Relaxed structures from a DFT study of the aqueous equilibrium [Fe(H2O)6]³⁺ + C2H4NO2⁻ ⇌ [Fe(C2H4NO2)(H2O)4]²⁺ + 2 H2O; ligand, in any protonation state: acetohydroxamate

They can include metastable forms and fragments. Learned potentials proposed many of the starting structures.

A dissolved species (2 C, 1 Fe, 12 H, 1 N and 6 O atoms, charge +2, sextet), relaxed in B3LYP-D4 in a continuum of water:
22
pbc="F F F"
Fe 0.093 0.501 0.782
C -0.468 -1.818 -2.77
C -0.512 -1.048 -1.499
O 0.497 -0.481 -0.991
N -1.665 -0.925 -0.828
O -1.655 -0.229 0.3
H -0.118 -1.152 -3.574
H -1.452 -2.23 -3.029
H 0.263 -2.634 -2.663
O 2.086 1.118 0.953
O 0.609 -1.13 1.992
O -0.254 2.351 -0.143
O -0.669 1.375 2.51
H -2.556 -1.329 -1.126
H 2.762 0.443 1.131
H 2.446 1.684 0.249
H 1.523 -1.22 2.313
H 0.34 -2.01 1.679
H -0.685 2.338 -1.015
H 0.47 2.996 -0.204
H -0.352 1.055 3.372
H -0.703 2.345 2.562

A dissolved species (2 C, 1 Fe, 14 H, 1 N and 7 O atoms, charge +2, sextet), relaxed in B3LYP-D4 in a continuum of water:
25
pbc="F F F"
Fe 0.157 0.029 -0.655
C -1.03 -0.108 3.534
C -0.492 -0.274 2.156
O -0.83 0.453 1.181
N 0.399 -1.232 1.888
O 0.826 -1.339 0.639
H -0.8 0.91 3.885
H -0.602 -0.845 4.226
H -2.125 -0.217 3.503
O 1.119 -1.541 -1.844
O 0.169 0.644 -2.843
O -0.566 2.101 -0.723
O -1.722 -0.722 -1.236
O 2.036 0.978 -0.47
H 0.972 1.116 -3.117
H -2.143 -1.343 -0.619
H 0.796 -1.569 -2.76
H 2.8 0.387 -0.359
H -0.652 2.49 0.163
H 0.763 -1.899 2.573
H -1.774 -1.135 -2.115
H 2.28 1.607 -1.169
H -0.042 2.73 -1.246
H 1.029 -2.441 -1.491
H -0.567 1.222 -3.102

A dissolved species (2 C, 1 Fe, 12 H, 1 N and 6 O atoms, charge +2, sextet), relaxed in B3LYP-D4 in a continuum of water:
22
pbc="F F F"
Fe 0.593 -0.395 -0.357
C -2.31 1.915 1.762
C -1.498 1.003 0.916
O -0.233 0.975 0.936
N -2.097 0.152 0.074
O -1.327 -0.638 -0.662
H -2.067 1.728 2.82
H -2.031 2.954 1.529
H -3.386 1.772 1.596
O 0.85 1.027 -1.876
O 1.032 -1.869 -1.767
O 0.739 -1.863 1.128
O 2.528 0.134 0.22
H -3.11 0.067 -0.044
H 0.095 1.167 -2.472
H 1.636 0.951 -2.443
H 1.46 -2.686 -1.457
H 1.502 -1.596 -2.573
H -0.055 -2.401 1.287
H 1.49 -2.481 1.105
H 3.084 -0.513 0.686
H 3.106 0.598 -0.409

A dissolved species (2 C, 1 Fe, 14 H, 1 N and 7 O atoms, charge +2, sextet), relaxed in B3LYP-D4 in a continuum of water:
25
pbc="F F F"
Fe -0.575 0.769 0.493
C 2.647 -1.954 -1.62
C 1.249 -2.481 -1.532
O 0.862 -3.56 -1.971
N 0.317 -1.671 -0.897
O 0.633 -0.518 -0.398
H 2.655 -0.994 -2.159
H 3.043 -1.765 -0.61
H 3.276 -2.685 -2.141
O -2.137 -0.67 0.31
O 1.049 2.109 0.584
O -0.221 -0.033 2.43
O -1.261 1.538 -1.37
O -1.78 2.232 1.444
H -0.659 -1.982 -0.805
H -2.49 -1.054 1.13
H -2.905 -0.434 -0.237
H 1.942 1.724 0.587
H 1.036 2.766 1.3
H 0.606 -0.524 2.567
H -0.315 0.556 3.197
H -1.671 2.418 -1.387
H -0.641 1.515 -2.117
H -2.211 2.001 2.284
H -2.449 2.698 0.917

A dissolved species (2 C, 1 Fe, 14 H, 1 N and 7 O atoms, charge +2, sextet), relaxed in B3LYP-D4 in a continuum of water:
25
pbc="F F F"
Fe -0.723 0.548 0.48
C 2.113 -0.873 -2.436
C 1.398 -0.98 -1.129
O 0.814 0.037 -0.642
N 1.398 -2.155 -0.522
O 0.845 -2.378 0.707
H 2.868 -0.077 -2.35
H 1.388 -0.571 -3.208
H 2.595 -1.815 -2.726
O -2.286 1.265 1.674
O -0.029 2.556 0.612
O 0.504 0.323 2.198
O -1.753 1.293 -1.201
O -1.436 -1.185 0.498
H 1.889 -2.959 -0.916
H -0.122 -2.077 0.658
H -2.726 0.642 2.277
H -2.131 2.083 2.178
H 0.866 2.692 0.964
H -0.088 3.085 -0.202
H 0.947 -0.546 2.197
H 0.043 0.391 3.052
H -2.719 1.18 -1.177
H -1.459 0.919 -2.05
H -2.195 -1.399 1.065

A dissolved species (2 C, 1 Fe, 12 H, 1 N and 6 O atoms, charge +2, sextet), relaxed in B3LYP-D4 in a continuum of water:
22
pbc="F F F"
Fe 0.321 -0.459 0.723
C -1.116 1.894 -2.532
C -0.445 1.249 -1.373
O -0.831 0.155 -0.866
N 0.623 1.822 -0.811
O 1.191 1.207 0.222
H -0.628 2.838 -2.808
H -2.17 2.079 -2.273
H -1.093 1.199 -3.386
O 1.572 -0.937 2.296
O 1.603 -1.637 -0.45
O -0.89 0.457 2.176
O -0.962 -2.119 0.887
H 1.042 2.703 -1.123
H 2.184 -1.689 2.22
H 1.23 -0.93 3.206
H 1.336 -2.558 -0.613
H 1.867 -1.271 -1.311
H -1.177 1.367 1.989
H -1.686 -0.03 2.451
H -0.591 -2.912 1.313
H -1.38 -2.426 0.065

A dissolved species (2 C, 1 Fe, 14 H, 1 N and 7 O atoms, charge +2, sextet), relaxed in B3LYP-D4 in a continuum of water:
25
pbc="F F F"
Fe 0.023 -0.016 -1.138
C -0.558 -0.063 4.048
C -0.606 0.145 2.563
O -1 1.196 2.045
N -0.181 -0.921 1.815
O -0.14 -0.936 0.51
H 0.104 0.701 4.483
H -0.199 -1.062 4.327
H -1.568 0.095 4.455
O 1.14 -1.644 -1.922
O 0.354 1.043 -2.951
O -1.117 1.604 -0.535
O -1.683 -0.886 -2.029
O 1.804 0.937 -0.483
H 1.251 1.044 -3.324
H -1.895 -1.801 -1.78
H 1.333 -1.602 -2.874
H 2.434 1.249 -1.154
H -1.123 1.566 0.466
H 0.103 -1.793 2.269
H -1.759 -0.847 -2.997
H 2.329 0.463 0.182
H -0.788 2.48 -0.793
H 1.99 -1.825 -1.486
H -0.247 0.873 -3.696

A dissolved species (2 C, 1 Fe, 14 H, 1 N and 7 O atoms, charge +2, sextet), relaxed in B3LYP-D4 in a continuum of water:
25
pbc="F F F"
Fe -0.031 -0.076 -1.131
C -0.404 0.067 4.021
C -0.576 0.19 2.536
O -1.022 1.211 1.997
N -0.206 -0.911 1.815
O -0.281 -0.994 0.509
H -1.381 0.227 4.5
H 0.273 0.867 4.359
H 0 -0.908 4.325
O 1.012 -1.749 -1.889
O 0.476 0.977 -2.902
O -1.192 1.537 -0.587
O -1.734 -0.868 -2.125
O 1.731 0.816 -0.354
H 1.402 0.966 -3.198
H -1.594 -1.696 -2.614
H 1.5 -1.618 -2.719
H 2.402 1.139 -0.978
H -1.192 1.53 0.416
H 0.103 -1.763 2.288
H -2.176 -0.264 -2.746
H 2.21 0.308 0.321
H -0.888 2.413 -0.877
H 1.628 -2.187 -1.277
H -0.061 0.788 -3.69

A dissolved species with 12 outer waters (2 C, 1 Fe, 36 H, 1 N and 18 O atoms, charge +2, sextet), relaxed in B3LYP-D4 in a continuum of water:
58
pbc="F F F"
Fe -0.15 0.305 0.028
C -3.124 1.739 2.78
C -2.296 1.184 1.674
O -1.02 1.169 1.71
N -2.873 0.679 0.598
O -2.071 0.167 -0.356
H -2.895 1.189 3.706
H -2.851 2.793 2.937
H -4.196 1.662 2.558
O 0.018 2.167 -0.896
O 0.176 -0.674 -1.748
O 0.035 -1.493 1
O 1.748 0.708 0.664
H -3.894 0.542 0.449
H -0.544 2.302 -1.713
H 0.945 2.397 -1.147
H 1.018 -1.209 -1.787
H 0.162 -0.16 -2.597
H -0.728 -2.138 0.917
H 0.879 -2.004 0.889
H 2.329 0.187 1.284
H 2.306 1.28 0.08
O 3.1 0.424 -3.193
H 3.04 -0.439 -2.72
H 3.9 0.379 -3.739
O 0.519 0.617 -4.107
H 0.376 0.067 -4.892
H 1.495 0.618 -3.949
O -3.511 -2.012 -1.193
H -2.912 -1.234 -1.125
H -3.444 -2.32 -2.11
O 2.712 2.287 -1.266
H 3.359 3.007 -1.234
H 2.974 1.689 -2.011
O 2.46 -2.669 0.739
H 2.906 -2.063 1.383
H 2.625 -3.573 1.044
O -2.017 -3.172 0.826
H -2.582 -2.9 0.064
H -1.743 -4.081 0.633
O 0.351 1.771 4.031
H 0.933 2.523 3.841
H -0.135 1.606 3.192
O 1.852 -0.436 4.606
H 1.235 -1.172 4.739
H 1.28 0.352 4.417
O 3.263 -0.686 2.353
H 2.787 -0.629 3.23
H 4.168 -0.374 2.506
O 2.523 -1.943 -1.867
H 2.55 -2.739 -2.42
H 2.628 -2.257 -0.933
O -5.429 -0.245 -0.106
H -5.926 0.263 -0.766
H -4.976 -0.952 -0.615
O -1.339 2.39 -3.161
H -1.304 3.27 -3.567
H -0.692 1.842 -3.661

A dissolved species with 12 outer waters (2 C, 1 Fe, 36 H, 1 N and 18 O atoms, charge +2, sextet), relaxed in B3LYP-D4 in a continuum of water:
58
pbc="F F F"
Fe -0.119 -0.204 -0.631
C -0.38 -2.343 -4.34
C -0.552 -1.613 -3.053
O 0.421 -1.108 -2.416
N -1.761 -1.47 -2.524
O -1.863 -0.798 -1.362
H 0.094 -1.669 -5.069
H -1.339 -2.703 -4.735
H 0.298 -3.195 -4.174
O 1.854 0.352 -0.311
O 0.254 -1.944 0.399
O -0.25 1.661 -1.598
O -1.067 0.524 1.011
H -2.626 -1.818 -2.941
H 2.52 -0.337 -0.012
H 2.226 0.783 -1.134
H 0.756 -1.851 1.271
H -0.547 -2.527 0.577
H -1.196 1.803 -1.873
H -0.028 2.453 -1.036
H -0.512 0.608 1.845
H -1.575 1.376 0.914
O 0.185 3.771 0.014
H 0.481 4.613 -0.363
H 0.909 3.458 0.613
O 2.438 1.543 -2.619
H 1.494 1.786 -2.676
H 2.914 2.387 -2.577
O -3.847 -1.701 0.35
H -3.98 -1.058 1.062
H -3.231 -1.261 -0.277
O 0.522 0.794 3.097
H 0.172 1.103 3.968
H 1.108 1.502 2.746
O -2.312 2.87 0.658
H -1.491 3.398 0.516
H -2.786 3.284 1.395
O 2.262 -3.405 -0.894
H 2.259 -3.222 -1.846
H 1.456 -2.955 -0.553
O 3.582 -1.479 0.516
H 3.302 -2.253 -0.034
H 4.522 -1.331 0.331
O 1.671 -1.638 2.585
H 1.356 -0.746 2.868
H 2.511 -1.492 2.105
O -1.833 -3.494 0.834
H -2.629 -2.909 0.776
H -1.844 -3.862 1.73
O 2.018 2.456 1.518
H 2.088 1.713 0.874
H 2.924 2.761 1.678
O -0.455 1.648 5.514
H -1.421 1.579 5.58
H -0.124 1.123 6.261
O -2.934 1.861 -1.876
H -2.942 2.274 -0.986
H -2.957 0.904 -1.692
